La2InGe (Amm2)

The starting structure is a guess, made by putting other elements into another crystal's structure, and relaxing or resizing it with learned potentials.

We optimised the atoms and lattice with plane-wave r2SCAN in our DFT code, keeping the symmetry. For comparison we relaxed it with PBEsol (our DFT code).

Computing times, on virtual CPUs of a shared AMD EPYC server
Method | k-points | One run
r2SCAN (our DFT code) | 9×9×9 | 68 s on 1 CPU
PBEsol (our DFT code) | 9×9×9 | 60 s on 1 CPU
mBEEF (VASP) | 9×9×9 | not given
r2SCAN+SOC (our DFT code) | 9×9×9 | 1.8 min on 2 CPUs
HSE06 (our DFT code) | 7×7×7 | 75 s on 4 CPUs
HSE03+SOC (our DFT code) | 7×7×7 | 3.1 min on 12 CPUs
One run is the wall time to compute the 4-atom cell from scratch, at fixed geometry with those k-points, plus any analysis of its bands, orbitals and charges, which differs between methods.

The plasma energy is the unscreened one, from the bands' slopes on the Fermi surface, which was sampled on a fine grid of its own, and not on the k-mesh. It is not the plasmon's energy, which is shifted by transitions between bands. Among metals that have been measured, Drude fits to optical data mostly come within 10% of such values for simple and noble metals. They are up to about 40% lower for transition metals and their compounds, and lower still for strongly correlated ones. The mean over directions is a root mean square. The resistivity is only the part that phonons cause in a perfect, ordered crystal, by the Boltzmann equation with harmonic phonons and no thermal expansion. In tests, half of 74 compounds measured 1.1 to 2 times r2SCAN's value, or 1.2 to 2.1 times PBEsol's, in part from their defects. A quarter measured more, carbides often several times as much, and a few about a third less than was computed. With a mean free path under about 3 nm a real metal's resistivity begins to saturate. That is left out, and may be why PBEsol puts titanium's and vanadium's about 25% high. Vanadium's is 60% high in r2SCAN, which makes its coupling too strong. The mean over directions is the inverse of the mean conductivity, and is near a polycrystal's value.

Method | Formation energy (eV/atom) | Volume per atom (Å³) | Resistivity from phonons at 300 K (mean over directions), in μΩ cm | Drude plasma energy (mean over directions), in eV
r2SCAN | −0.790 | 30.01 | 116.3 | 2.62
PBEsol | −0.672 | 28.68 | 104.9 | 2.64

It has no band gap in r2SCAN, and the states at the Fermi level are mainly La d. It has none in HSE06 or HSE03+SOC either.

At 0 K, r2SCAN finds no imaginary vibration in a supercell of 108 atoms.

data_La2InGe
_symmetry_space_group_name_H-M 'Amm2'
_symmetry_Int_Tables_number 38
_cell_length_a 4.321
_cell_length_b 4.722
_cell_length_c 11.766
_cell_angle_alpha 90
_cell_angle_beta 90
_cell_angle_gamma 90
loop_
_atom_site_label
_atom_site_fract_x
_atom_site_fract_y
_atom_site_fract_z
Ge1 0.5 0 0.4438
In1 0 0 0.2892
La1 0 0 0.0001
La2 0.5 0 0.7194